Relaxed surfaces of Hf4C3 (C2/c)

Miller indices refer to the conventional cell with roughly a = 6.6 Å, b = 13.1 Å, c = 5.7 Å, beta = 125.3°. A slab's termination, or an adsorbate's site, needn't be the most stable one. Unless it was free, the lattice is the bulk crystal's, which may come from another functional.

A (24-1) slab (24 C and 32 Hf atoms), relaxed in r2SCAN:
56
Lattice="9.3006 0 0 4.6693 9.2685 0 0 0 22.0956" pbc="T T F"
C 5.81 2.294 7.527
C 5.807 6.927 7.539
C 10.44 2.336 7.565
Hf 5.804 4.585 7.592
C 8.117 4.646 7.574
C 3.502 4.672 7.568
Hf 3.606 6.843 7.646
Hf 7.994 6.904 7.624
C 8.142 9.236 7.565
Hf 1.26 0.028 7.67
Hf 5.667 0.086 7.67
Hf 3.485 2.348 7.687
Hf 8.114 2.415 7.688
Hf 10.45 4.551 7.661
Hf 10.459 2.313 9.849
C 5.795 0.005 9.868
Hf 3.471 0.086 9.931
C 3.475 2.332 9.898
Hf 5.788 2.266 9.914
C 8.11 2.359 9.893
Hf 3.395 4.611 9.861
Hf 8.224 4.6 9.912
C 10.449 4.653 9.876
C 3.504 6.941 9.859
Hf 5.737 7.01 9.91
Hf 10.577 6.979 9.943
C 5.831 9.252 9.859
Hf 8.134 0.024 9.951
Hf 5.798 0.005 12.144
C 3.469 0.045 12.237
C 8.137 0.024 12.227
Hf 3.564 2.288 12.186
Hf 8.024 2.318 12.153
C 5.796 2.357 12.236
C 8.152 4.644 12.219
Hf 5.906 4.687 12.234
Hf 10.377 4.697 12.184
C 10.491 6.938 12.203
C 5.826 6.966 12.197
Hf 8.142 6.985 12.247
Hf 12.813 7.032 12.182
Hf 5.83 9.211 12.165
Hf 3.371 0 14.425
Hf 5.695 2.455 14.449
Hf 8.151 4.746 14.434
Hf 5.815 6.949 14.409
Hf 10.488 6.883 14.407
Hf 12.934 9.211 14.426
C 1.159 0.061 14.531
Hf 1.307 2.393 14.472
C 5.798 4.626 14.528
Hf 3.496 4.713 14.504
C 10.484 4.651 14.522
C 8.162 6.962 14.531
C 3.493 2.37 14.557
C 12.792 7.003 14.569

A (24-1) slab with CO added as an adsorbate (25 C, 32 Hf and 1 O atoms), relaxed in r2SCAN with the first 28 atoms held:
58
Lattice="9.3006 0 0 -4.6313 9.2685 0 0 0 22.0956" pbc="T T F"
C 1.139 2.336 6.315
C 5.81 2.294 6.277
C -1.184 4.646 6.324
Hf 5.804 4.585 6.342
C 3.502 4.672 6.318
C 5.807 6.927 6.289
C -1.159 9.236 6.315
Hf 1.26 0.028 6.42
Hf 5.667 0.086 6.42
Hf 3.485 2.348 6.437
Hf -1.187 2.415 6.438
Hf 1.149 4.551 6.411
Hf 3.606 6.843 6.396
Hf -1.307 6.904 6.374
C 5.795 0.005 8.618
Hf 1.159 2.313 8.599
C 3.475 2.332 8.648
C 8.11 2.359 8.643
Hf 3.395 4.611 8.611
C 1.149 4.653 8.626
C 3.504 6.941 8.609
C -3.469 9.252 8.609
Hf 8.134 0.024 8.701
Hf 3.471 0.086 8.681
Hf 5.788 2.266 8.664
Hf -1.077 4.6 8.662
Hf 1.276 6.979 8.693
Hf 5.737 7.01 8.66
Hf 5.79 -0.001 10.887
Hf 3.571 2.291 10.946
Hf 8.023 2.308 10.946
Hf 1.083 4.691 10.926
Hf 3.503 7.045 10.941
Hf -3.466 9.206 10.905
C 3.465 0.048 10.986
C 8.138 0.022 10.97
C 5.797 2.353 10.983
C -1.158 4.646 10.965
Hf 5.901 4.687 10.977
C 1.186 6.943 10.954
Hf -1.151 6.988 11.016
C 5.818 6.963 10.959
C 1.166 0.041 13.245
Hf 3.347 0.031 13.179
Hf 8.259 0.019 13.209
Hf 1.204 2.394 13.215
Hf 5.785 2.436 13.23
C 5.783 4.647 13.23
Hf -1.147 4.689 13.181
C 1.199 4.672 13.226
Hf 1.192 6.867 13.16
Hf 5.817 6.94 13.176
C 3.497 2.348 13.327
Hf 3.492 4.668 13.283
C -1.134 6.989 13.288
C 3.483 6.98 13.314
C -1.101 2.38 13.442
O 7.349 1.565 14.358
